Relaxed point defects in Se3Ca4Sb2Al2 (R-3m)

Each is one defect in a periodic cell, named by the atoms that it adds and removes. Nearby atoms may have rearranged, and its site needn't be the most stable one. Unless it was free, the lattice is the bulk crystal's, which may come from another functional.

Se in place of one Al atom (Al13Ca28Sb14Se22, charge -2, atomic moments summing to 0.5 μB), loosely relaxed in r2SCAN:
77
Lattice="-8.5061 -7.3665 0 2.1265 -11.0497 0 0 -2.4555 19.1153" pbc="T T T"
Se -2.14 -11.05 0.002
Ca -6.408 -13.521 1.689
Ca -2.136 -13.52 1.698
Ca -4.275 -9.822 1.698
Ca -0.021 -9.828 1.719
Ca -6.387 -6.143 1.706
Ca -2.149 -6.147 1.708
Ca -0.02 -2.454 1.694
Se -6.385 -15.975 3.33
Se -4.311 -12.311 3.333
Se -0.022 -12.302 3.36
Se -6.39 -8.608 3.362
Se -2.179 -8.599 3.361
Se -4.261 -4.914 3.375
Se -0.028 -4.905 3.35
Ca -2.289 -11.12 5.023
Ca -6.343 -18.437 5.085
Ca -4.277 -14.78 5.111
Ca -6.427 -11.055 5.084
Ca -0.007 -7.382 5.061
Ca -2.137 -3.671 5.102
Ca -4.293 -7.357 5.156
Sb -0.13 -9.941 6.794
Sb -6.397 -13.549 7.034
Sb -4.32 -17.142 7.136
Sb -2.103 -6.126 7.128
Sb -2.135 -13.538 7.177
Sb -4.361 -9.85 7.2
Sb -0.006 -2.477 7.212
Al -2.145 -8.651 8.062
Al -4.339 -12.363 8.217
Al -0.023 -12.199 8.202
Al -4.312 -4.98 8.234
Al -6.447 -8.475 8.301
Al 0.075 -4.991 8.251
Se 1.245 -8.77 9.285
Al -0.997 -8.846 10.316
Al -2.069 -16.065 10.802
Al 0.061 -12.27 10.789
Al -4.199 -12.219 10.774
Al 0.071 -4.956 10.829
Al -6.309 -8.51 10.874
Al -6.377 -15.954 11.422
Sb -2.046 -10.952 11.849
Sb -6.348 -11.018 11.935
Sb -2.086 -3.688 11.89
Sb -4.133 -14.674 11.959
Sb -4.144 -7.403 11.952
Sb -6.37 -18.52 12.155
Sb -0.054 -7.246 12.262
Ca -4.177 -17.21 13.977
Ca -6.304 -13.461 14.042
Ca -2.052 -13.445 13.967
Ca -4.221 -9.778 13.96
Ca -0.017 -9.823 14.076
Ca -2.226 -6.088 14.081
Ca 0.022 -2.523 14.075
Se -6.355 -15.952 15.73
Se -2.137 -15.915 15.749
Se -4.211 -12.25 15.712
Se -6.358 -8.602 15.736
Se 0.002 -12.285 15.754
Se -2.143 -8.594 15.766
Se 0.004 -4.914 15.76
Ca -6.365 -18.411 17.403
Ca -4.258 -14.722 17.408
Ca -0.005 -14.728 17.438
Ca -6.372 -11.042 17.413
Ca -2.131 -11.046 17.425
Ca -4.263 -7.364 17.418
Ca 0.002 -7.376 17.405
Se -4.259 -17.189 19.104
Se -6.39 -13.503 19.098
Se 2.12 -13.5 19.108
Se -4.265 -9.823 19.108
Se -0.009 -9.828 19.105
Se -2.134 -6.146 19.099

Sb in place of one Se atom (Al32Ca64Sb33Se47, charge -1), relaxed in r2SCAN:
176
Lattice="-17.0122 0 0 -8.5061 -14.733 0 -8.5061 4.911 19.1153" pbc="T T T"
Ca -23.39 -13.504 1.69
Ca -19.14 -13.501 1.685
Ca -14.882 -13.501 1.686
Ca -10.633 -13.504 1.69
Ca -21.263 -9.826 1.686
Ca -17.011 -9.821 1.689
Ca -12.761 -9.826 1.685
Ca -8.507 -9.81 1.69
Ca -19.133 -6.138 1.686
Ca -14.89 -6.137 1.686
Ca -10.653 -6.15 1.669
Ca -6.358 -6.15 1.669
Ca -17.011 -2.456 1.69
Ca -12.748 -2.459 1.69
Ca -4.26 -2.461 1.689
Ca -8.505 -2.431 1.668
Se -25.517 -12.283 3.39
Se -21.264 -12.277 3.388
Se -17.01 -12.272 3.386
Se -12.757 -12.277 3.388
Se -23.365 -8.643 3.381
Se -19.133 -8.596 3.386
Se -14.888 -8.596 3.386
Se -10.659 -8.643 3.382
Se -21.208 -4.909 3.382
Se -17.011 -4.91 3.388
Se -12.814 -4.907 3.381
Sb -8.505 -4.91 3.4
Se -19.131 -1.224 3.389
Se -14.89 -1.224 3.39
Se -10.66 -1.179 3.382
Se -6.347 -1.18 3.381
Ca -23.388 -11.052 5.074
Ca -10.633 -11.052 5.074
Ca -19.138 -11.049 5.069
Ca -14.882 -11.049 5.07
Ca -21.28 -7.357 5.057
Ca -17.01 -7.364 5.07
Ca -12.742 -7.354 5.057
Ca -8.505 -7.411 5.085
Ca -19.132 -3.683 5.073
Ca -14.888 -3.681 5.074
Ca -10.671 -3.658 5.084
Ca -6.338 -3.66 5.084
Ca -17.01 0.002 5.079
Ca -12.759 0.006 5.074
Ca -8.502 -0.017 5.056
Ca -4.248 0.005 5.074
Sb -25.517 -9.834 7.178
Sb -21.263 -9.821 7.156
Sb -17.011 -9.821 7.152
Sb -12.759 -9.818 7.156
Sb -23.374 -6.147 7.179
Sb -19.138 -6.139 7.156
Sb -14.885 -6.137 7.156
Sb -10.648 -6.145 7.178
Sb -17.012 -2.45 7.167
Sb -21.252 -2.447 7.178
Sb -12.77 -2.446 7.179
Sb -8.504 -2.435 7.177
Sb -19.135 1.228 7.166
Sb -14.887 1.227 7.167
Sb -10.629 1.23 7.156
Sb -6.377 1.231 7.156
Al -25.516 -12.281 8.289
Al -21.26 -12.275 8.272
Al -17.009 -12.275 8.269
Al -12.758 -12.272 8.272
Al -23.386 -8.594 8.284
Al -19.137 -8.594 8.269
Al -14.884 -8.591 8.269
Al -10.634 -8.591 8.284
Al -21.261 -4.912 8.285
Al -17.011 -4.912 8.272
Al -12.76 -4.912 8.285
Al -8.504 -4.909 8.251
Al -19.133 -1.223 8.29
Al -14.889 -1.224 8.29
Al -10.628 -1.222 8.284
Al -6.378 -1.221 8.284
Al -27.645 -8.605 10.828
Al -23.394 -8.605 10.828
Al -19.138 -8.597 10.818
Al -14.887 -8.596 10.818
Al -25.52 -4.913 10.8
Al -21.259 -4.908 10.829
Al -17.013 -4.911 10.822
Al -12.767 -4.908 10.828
Al -23.384 -1.226 10.828
Al -19.134 -1.227 10.837
Al -14.892 -1.227 10.837
Al -10.64 -1.226 10.828
Al -17.012 2.447 10.837
Al -21.263 2.453 10.822
Al -12.761 2.452 10.822
Al -8.506 2.455 10.818
Sb -19.137 -11.051 11.942
Sb -14.886 -11.05 11.942
Sb -25.519 -7.366 11.939
Sb -21.263 -7.37 11.942
Sb -17.012 -7.369 11.941
Sb -12.761 -7.369 11.942
Sb -23.394 -3.686 11.939
Sb -10.631 -3.686 11.94
Sb -8.505 0.001 11.941
Sb -27.645 -11.057 11.955
Sb -23.39 -11.057 11.955
Sb -19.133 -3.683 11.955
Sb -14.892 -3.683 11.956
Sb -21.26 0.003 11.955
Sb -17.012 -0.001 11.967
Sb -12.762 0.002 11.955
Ca -29.774 -9.822 14.024
Ca -25.519 -9.822 14.026
Ca -21.263 -9.823 14.024
Ca -17.013 -9.823 14.026
Ca -27.645 -6.139 14.013
Ca -23.393 -6.14 14.013
Ca -19.138 -6.143 14.024
Ca -14.888 -6.142 14.024
Ca -25.519 -2.457 14.013
Ca -21.266 -2.457 14.025
Ca -17.013 -2.456 14.041
Ca -12.759 -2.457 14.026
Ca -23.393 1.228 14.024
Ca -19.139 1.226 14.041
Ca -14.886 1.226 14.041
Ca -10.631 1.228 14.023
Se -27.649 -8.589 15.701
Se -23.388 -8.59 15.702
Se -19.138 -8.596 15.71
Se -14.887 -8.595 15.71
Se -25.519 -4.911 15.703
Se -21.268 -4.918 15.701
Se -17.013 -4.923 15.703
Se -12.757 -4.918 15.702
Se -23.399 -1.228 15.701
Se -19.142 -1.23 15.712
Se -14.883 -1.23 15.712
Se -10.626 -1.228 15.702
Se -21.275 2.462 15.702
Se -17.013 2.459 15.712
Se -12.749 2.46 15.703
Se -8.506 2.456 15.709
Ca -29.772 -7.366 17.41
Ca -25.518 -7.368 17.402
Ca -21.265 -7.368 17.41
Ca -17.013 -7.366 17.413
Ca -27.645 -3.683 17.402
Ca -23.391 -3.683 17.402
Ca -19.139 -3.688 17.407
Ca -14.885 -3.688 17.407
Ca -25.517 0.001 17.41
Ca -21.269 0.002 17.406
Ca -17.012 0 17.435
Ca -12.754 0.001 17.407
Ca -23.391 3.684 17.413
Ca -19.142 3.686 17.407
Ca -14.881 3.685 17.407
Ca -10.632 3.682 17.413
Se -29.776 -9.817 19.101
Se -25.517 -9.8 19.088
Se -21.259 -9.818 19.102
Se -17.012 -9.822 19.107
Se -27.641 -6.136 19.097
Se -23.395 -6.136 19.097
Se -19.14 -6.146 19.101
Se -14.885 -6.145 19.102
Se -29.752 -2.467 19.089
Se -25.518 -2.46 19.097
Se -21.284 -2.466 19.088
Se -17.012 -2.492 19.06
Se -23.397 1.231 19.101
Se -19.17 1.246 19.06
Se -14.853 1.246 19.06
Se -10.625 1.23 19.101
